Relaxed structures: C2/m As2Te3(001) on Fd-3m Si(100)

4 cells of As2Te3(001) on 8 of Si(100), with [110] along [011]; the film is strained by +1.9% and −1.8% in the plane and +0.5% along its normal. The learned potential PET-MAD placed the film on the substrate, for up to three pairs of terminations. DFT then relaxed up to 6 Å on each side of the interface, with the rest of the substrate held and the rest of the film rigid, and the same atoms of each slab alone.

The interface (48 As, 16 H, 136 Si and 72 Te atoms), relaxed in r2SCAN+rVV10:
272
Lattice="-7.6806 0 0 -3.8403 -15.3612 0 0 0 67.2" pbc="T T F"
H -9.598 -13.702 6.899
H -5.758 -13.702 6.899
H -9.598 -9.861 6.899
H -5.758 -9.861 6.899
H -5.758 -6.021 6.899
H -1.918 -6.021 6.899
H -5.758 -2.181 6.899
H -1.918 -2.181 6.899
H -9.606 -11.671 8.049
H -5.766 -11.671 8.049
H -9.606 -7.83 8.049
H -5.766 -7.83 8.049
H -5.766 -3.99 8.049
H -1.926 -3.99 8.049
H -5.766 -0.15 8.049
H -1.926 -0.15 8.049
Si -9.601 -13.138 8.272
Si -5.761 -13.138 8.272
Si -9.601 -9.298 8.272
Si -5.761 -9.298 8.272
Si -5.761 -5.457 8.272
Si -1.921 -5.457 8.272
Si -5.761 -1.617 8.272
Si -1.921 -1.617 8.272
Si -7.682 -13.466 9.563
Si -3.842 -13.466 9.563
Si -7.682 -9.625 9.563
Si -3.842 -9.625 9.563
Si -7.682 -5.785 9.563
Si -3.842 -5.785 9.563
Si -7.682 -1.945 9.563
Si -3.842 -1.945 9.563
Si -7.68 -11.543 10.92
Si -3.84 -11.543 10.92
Si -7.68 -7.703 10.92
Si -3.84 -7.703 10.92
Si -7.68 -3.863 10.92
Si -3.84 -3.863 10.92
Si -7.68 -0.022 10.92
Si -3.84 -0.022 10.92
Si -9.601 -15.359 12.276
Si -5.761 -15.359 12.276
Si -9.601 -11.519 12.276
Si -5.761 -11.519 12.276
Si -5.761 -7.679 12.276
Si -1.921 -7.679 12.276
Si -5.761 -3.838 12.276
Si -1.921 -3.838 12.276
Si -9.601 -13.441 13.631
Si -5.76 -13.441 13.631
Si -9.601 -9.601 13.631
Si -5.76 -9.601 13.631
Si -5.76 -5.76 13.631
Si -1.92 -5.76 13.631
Si -5.76 -1.92 13.631
Si -1.92 -1.92 13.631
Si -7.681 -13.441 14.988
Si -3.84 -13.441 14.988
Si -7.681 -9.601 14.988
Si -3.84 -9.601 14.988
Si -7.681 -5.76 14.988
Si -3.84 -5.76 14.988
Si -7.681 -1.92 14.988
Si -3.84 -1.92 14.988
Si -7.681 -11.521 16.346
Si -3.84 -11.521 16.346
Si -7.681 -7.681 16.346
Si -3.84 -7.681 16.346
Si -7.681 -3.84 16.346
Si -3.84 -3.84 16.346
Si -3.84 0 16.346
Si 0 0 16.346
Si -9.601 -11.521 17.704
Si -5.76 -11.521 17.704
Si -5.76 -7.681 17.704
Si -1.92 -7.681 17.704
Si -5.76 -3.84 17.704
Si -1.92 -3.84 17.704
Si -5.76 0 17.704
Si -1.92 0 17.704
Si -9.601 -13.441 19.062
Si -5.76 -13.441 19.062
Si -9.601 -9.601 19.062
Si -5.76 -9.601 19.062
Si -5.76 -5.76 19.062
Si -1.92 -5.76 19.062
Si -5.76 -1.92 19.062
Si -1.92 -1.92 19.062
Si -7.681 -13.441 20.419
Si -3.84 -13.441 20.419
Si -7.681 -9.601 20.419
Si -3.84 -9.601 20.419
Si -7.681 -5.76 20.419
Si -3.84 -5.76 20.419
Si -7.681 -1.92 20.419
Si -3.84 -1.92 20.419
Si -7.681 -11.521 21.777
Si -3.84 -11.521 21.777
Si -7.681 -7.681 21.777
Si -3.84 -7.681 21.777
Si -7.681 -3.84 21.777
Si -3.84 -3.84 21.777
Si -3.84 0 21.777
Si 0 0 21.777
Si -9.601 -11.521 23.135
Si -5.76 -11.521 23.135
Si -5.76 -7.681 23.135
Si -1.92 -7.681 23.135
Si -5.76 -3.84 23.135
Si -1.92 -3.84 23.135
Si -5.76 0 23.135
Si -1.92 0 23.135
Si -9.601 -13.441 24.493
Si -5.76 -13.441 24.493
Si -9.601 -9.601 24.493
Si -5.76 -9.601 24.493
Si -5.76 -5.76 24.493
Si -1.92 -5.76 24.493
Si -5.76 -1.92 24.493
Si -1.92 -1.92 24.493
Si -7.684 -9.569 25.832
Si -3.851 -5.766 25.798
Si -3.856 -1.925 25.824
Si -3.829 -13.504 25.864
Si -7.684 -13.375 25.857
Si -3.842 -9.652 25.879
Si -7.664 -5.755 25.906
Si -7.666 -1.895 25.894
Si -7.712 -15.34 27.127
Si -3.873 -7.662 27.146
Si -3.872 -3.868 27.148
Si -3.826 -11.627 27.237
Si -7.679 -11.429 27.237
Si -7.69 -7.71 27.255
Si -7.639 -3.802 27.267
Si -7.613 -0.006 27.341
Si -5.831 -15.359 28.498
Si -1.995 -7.718 28.532
Si -1.967 -3.836 28.488
Si -9.589 -11.542 28.63
Si -5.75 -11.514 28.608
Si -5.733 -7.7 28.588
Si -5.693 -3.795 28.651
Si -5.623 0.002 28.727
Si -6.409 -13.466 29.779
Si -5.041 -9.592 29.829
Si -2.593 -9.62 29.797
Si -1.978 -5.76 29.812
Si -2.47 -1.933 29.751
Si -8.844 -13.404 29.948
Si -5.821 -5.758 29.907
Si -4.907 -1.931 29.945
As -0.475 -1.876 31.106
As -7.791 -6.036 31.264
As -4.631 -13.395 31.358
Te -3.875 -5.87 31.547
Te -9.264 -9.477 32.08
As -4.859 -9.309 32.222
Te -8.926 -13.161 32.517
Te -4.495 -1.756 32.465
Te -8.155 -3.926 32.763
Te -1.073 -0.117 32.973
Te -5.626 -11.699 33.097
Te -6.782 -8.12 33.615
As -9.711 -15.246 34.186
As -10.519 -11.414 34.328
As -5.119 -3.735 34.478
As -4.426 -7.642 34.828
Te -2.69 -3.2 35.493
Te -7.343 -14.698 35.583
Te -8.176 -10.861 35.69
Te -9.223 -6.964 35.656
Te -3.467 -13.532 36.029
Te -4.434 -9.893 36.233
Te -6.423 -2.122 36.165
Te -5.557 -5.951 36.486
As -8.758 -13.038 37.334
As -9.718 -9.198 37.334
As -2.998 -5.357 37.334
As -3.958 -1.517 37.334
Te -6.145 -12.298 38.797
Te -7.105 -8.457 38.797
Te -8.065 -4.617 38.797
Te -1.344 -0.777 38.797
Te -9.112 -15.136 39.29
Te -10.072 -11.296 39.29
Te -3.352 -7.456 39.29
Te -4.312 -3.615 39.29
As -6.747 -14.509 40.289
As -7.707 -10.669 40.289
As -8.667 -6.829 40.289
As -1.947 -2.988 40.289
As -11.004 -13.645 41.597
As -4.284 -9.804 41.597
As -5.244 -5.964 41.597
As -6.204 -2.124 41.597
Te -8.641 -13.003 42.605
Te -9.601 -9.162 42.605
Te -2.88 -5.322 42.605
Te -3.84 -1.482 42.605
Te -4.873 -12.007 43.102
Te -5.833 -8.166 43.102
Te -6.793 -4.326 43.102
Te -7.753 -0.486 43.102
As -8.982 -15.119 44.549
As -9.942 -11.278 44.549
As -3.222 -7.438 44.549
As -4.182 -3.598 44.549
Te -6.528 -14.463 45.61
Te -7.488 -10.623 45.61
Te -8.448 -6.782 45.61
Te -1.728 -2.942 45.61
Te -10.419 -13.462 46.325
Te -3.699 -9.622 46.325
Te -4.659 -5.782 46.325
Te -5.619 -1.941 46.325
As -7.962 -12.826 47.376
As -8.923 -8.986 47.376
As -2.202 -5.145 47.376
As -3.162 -1.305 47.376
Te -5.349 -12.085 48.839
Te -6.309 -8.245 48.839
Te -7.269 -4.405 48.839
Te -0.548 -0.565 48.839
Te -8.316 -14.924 49.332
Te -9.276 -11.084 49.332
Te -2.556 -7.243 49.332
Te -3.516 -3.403 49.332
As -5.952 -14.297 50.331
As -6.912 -10.457 50.331
As -7.872 -6.616 50.331
As -1.151 -2.776 50.331
As -10.208 -13.432 51.64
As -3.488 -9.592 51.64
As -4.448 -5.752 51.64
As -5.408 -1.911 51.64
Te -7.845 -12.791 52.648
Te -8.805 -8.95 52.648
Te -2.084 -5.11 52.648
Te -3.045 -1.27 52.648
Te -4.077 -11.794 53.144
Te -5.037 -7.954 53.144
Te -5.997 -4.114 53.144
Te -6.957 -0.274 53.144
As -8.187 -14.906 54.591
As -9.147 -11.066 54.591
As -2.426 -7.226 54.591
As -3.386 -3.385 54.591
Te -5.755 -14.278 55.669
Te -6.715 -10.438 55.669
Te -7.675 -6.598 55.669
Te -0.955 -2.757 55.669
Te -9.637 -13.233 56.376
Te -2.917 -9.393 56.376
Te -3.877 -5.553 56.376
Te -4.837 -1.712 56.376
As -7.214 -12.611 57.457
As -8.174 -8.771 57.457
As -1.454 -4.931 57.457
As -2.414 -1.091 57.457
Te -4.566 -11.911 58.857
Te -5.526 -8.071 58.857
Te -6.486 -4.23 58.857
Te -7.446 -0.39 58.857
Te -7.517 -14.711 59.429
Te -8.477 -10.871 59.429
Te -9.437 -7.03 59.429
Te -2.716 -3.19 59.429
As -5.146 -14.101 60.306
As -6.106 -10.261 60.306
As -7.067 -6.421 60.306
As -8.027 -2.58 60.306

The strained slab of C2/m As2Te3(001) alone (48 As and 72 Te atoms), relaxed in r2SCAN+rVV10:
120
Lattice="-7.6806 0 0 -3.8403 -15.3612 0 0 0 43.2" pbc="T T F"
As -4.189 -13.792 7.313
As -5.149 -9.951 7.313
As -6.109 -6.113 7.314
As -7.07 -2.272 7.313
Te -9.479 -13.184 8.131
Te -2.759 -9.344 8.131
Te -3.719 -5.503 8.132
Te -4.679 -1.663 8.131
Te -5.682 -12.134 8.805
Te -6.642 -8.295 8.806
Te -7.602 -4.455 8.805
Te -0.881 -0.614 8.804
As -9.754 -15.297 10.099
As -3.034 -11.457 10.1
As -3.993 -7.617 10.101
As -4.954 -3.776 10.1
Te -7.364 -14.679 11.218
Te -8.324 -10.839 11.218
Te -9.283 -6.998 11.219
Te -2.563 -3.158 11.218
Te -3.559 -13.629 11.862
Te -4.519 -9.789 11.862
Te -5.479 -5.948 11.861
Te -6.44 -2.107 11.862
As -8.827 -13.025 12.97
As -9.787 -9.184 12.97
As -3.067 -5.344 12.97
As -4.027 -1.504 12.97
Te -6.214 -12.284 14.433
Te -7.174 -8.444 14.433
Te -8.134 -4.604 14.433
Te -1.413 -0.763 14.433
Te -9.181 -15.123 14.927
Te -10.141 -11.283 14.927
Te -3.421 -7.442 14.927
Te -4.381 -3.602 14.927
As -6.816 -14.496 15.925
As -7.776 -10.655 15.925
As -8.736 -6.815 15.925
As -2.016 -2.975 15.925
As -11.073 -13.631 17.234
As -4.353 -9.791 17.234
As -5.313 -5.95 17.234
As -6.273 -2.11 17.234
Te -8.71 -12.989 18.242
Te -9.67 -9.149 18.242
Te -2.949 -5.309 18.242
Te -3.909 -1.468 18.242
Te -4.942 -11.993 18.738
Te -5.902 -8.153 18.738
Te -6.862 -4.313 18.738
Te -0.141 -0.472 18.738
As -9.051 -15.105 20.185
As -10.011 -11.265 20.185
As -3.291 -7.425 20.185
As -4.251 -3.584 20.185
Te -6.597 -14.45 21.246
Te -7.557 -10.609 21.246
Te -8.517 -6.769 21.246
Te -1.797 -2.929 21.246
Te -10.488 -13.449 21.962
Te -3.768 -9.609 21.962
Te -4.728 -5.768 21.962
Te -5.688 -1.928 21.962
As -8.031 -12.812 23.013
As -8.992 -8.972 23.013
As -2.271 -5.132 23.013
As -3.231 -1.292 23.013
Te -5.418 -12.072 24.476
Te -6.378 -8.232 24.476
Te -7.338 -4.391 24.476
Te -0.618 -0.551 24.476
Te -8.385 -14.911 24.969
Te -9.345 -11.07 24.969
Te -2.625 -7.23 24.969
Te -3.585 -3.39 24.969
As -6.021 -14.284 25.968
As -6.981 -10.443 25.968
As -7.941 -6.603 25.968
As -1.22 -2.763 25.968
As -10.277 -13.419 27.276
As -3.557 -9.579 27.276
As -4.517 -5.738 27.276
As -5.477 -1.898 27.276
Te -7.914 -12.777 28.285
Te -8.874 -8.937 28.285
Te -2.153 -5.097 28.285
Te -3.114 -1.256 28.285
Te -4.146 -11.781 28.781
Te -5.106 -7.941 28.781
Te -6.066 -4.1 28.781
Te -7.026 -0.26 28.781
As -8.256 -14.893 30.228
As -9.216 -11.053 30.228
As -2.495 -7.212 30.228
As -3.455 -3.372 30.228
Te -5.824 -14.265 31.306
Te -6.784 -10.424 31.306
Te -7.744 -6.584 31.306
Te -1.024 -2.744 31.306
Te -9.706 -13.22 32.013
Te -2.986 -9.38 32.013
Te -3.946 -5.539 32.013
Te -4.906 -1.699 32.013
As -7.283 -12.598 33.093
As -8.243 -8.758 33.093
As -1.523 -4.917 33.093
As -2.483 -1.077 33.093
Te -4.635 -11.898 34.494
Te -5.595 -8.057 34.494
Te -6.555 -4.217 34.494
Te -7.515 -0.377 34.494
Te -7.586 -14.698 35.066
Te -8.546 -10.857 35.066
Te -1.825 -7.017 35.066
Te -2.785 -3.177 35.066
As -5.215 -14.088 35.942
As -6.175 -10.248 35.942
As -7.136 -6.407 35.942
As -8.096 -2.567 35.942
